V3IrGaTe8 (R3m)

V3IrGaTe8 was built from V3CoGaSe8 (R3m; itself a constructed crystal) by replacing Se by Te, then replacing Co by Ir.

How was it computed?
Structure relaxed by PBEsol in the program VASP. Also run on that structure: the hybrid HSE06 (VASP) and r2SCAN (VASP). Relaxed separately: the machine-learned potential SevenNet-0.

Computing times, on virtual CPUs of a shared Intel Xeon server
Method | k-points | One run
PBEsol (VASP) | 5×5×5 | not given
r2SCAN (VASP) | 5×5×5 | not given
TM (VASP) | 5×5×5 | not given
HSE06 (VASP) | 3×3×3 | not given
SevenNet-0 | n/a | under 1 s on 1 CPU
PBEsol+DMFT (w2dynamics) | 6×6×6 | 12 min on 8 CPUs
One run is the wall time to compute the 13-atom cell from scratch, at fixed geometry with those k-points, plus any analysis of its bands, orbitals and charges, which differs between methods. DMFT's k-points and times are for primitive cells, which can have fewer atoms, and one run covers its bands and all the iterations of its loop.

The density of states is a broadened average over interpolated bands, and can be 20% or more from the value at the Fermi level itself. The spins were started parallel, and another order may lie lower. The k-mesh alone can make changes of about 3% in the density of states, so its trend here is hardly resolved.

Where are the atoms?
{"space_group": "R3m (No. 160, hexagonal axes)", "abc_angstrom": [7.584, 7.584, 18.567], "angles": [90, 90, 120], "sites": [["V", "9b", 0.265, 0.1325, 0.1408], ["Ir", "3a", 0, 0, 0.0017], ["Ga", "3a", 0, 0, 0.6088], ["Te", "3a", 0, 0, 0.7466], ["Te", "3a", 0, 0, 0.2439], ["Te", "9b", 0.5198, 0.0396, 0.2276], ["Te", "9b", 0.182, 0.3639, 0.0647]]}

What is known of its stability?
At 0 K, SevenNet-0 finds no imaginary vibration at the zone centre.

What does the calculation predict?
Property | Method and value
Formation energy (eV/atom) | PBEsol gives −0.306, SevenNet-0 gives −0.346
Spin moment per atom (μB) | PBEsol gives 0.12, HSE06 gives 0.20, r2SCAN gives 0.25
Volume per atom (Å³) | PBEsol gives 23.71, SevenNet-0 gives 24.71
Bulk modulus (GPa) | SevenNet-0 gives 43
Density of states within 0.4 eV of E_F (states/eV per atom) | PBEsol gives 0.54, r2SCAN gives 0.57

It has no band gap in PBEsol, and the states at the Fermi level are mainly V d. Dynamical mean-field theory (PBEsol+DMFT in w2dynamics; U = 4.9 eV and J = 0.64 eV on V d; a static U of 2 eV on Te p) describes the paramagnet at 600 K. Such results depend on U and J, and some true Mott insulators stay metals. The paramagnet is a metal whose quasiparticles are damped, so its mass enhancement is rough. It has a mass enhancement of 2.1 and unscreened d moments of up to 0.9 μB.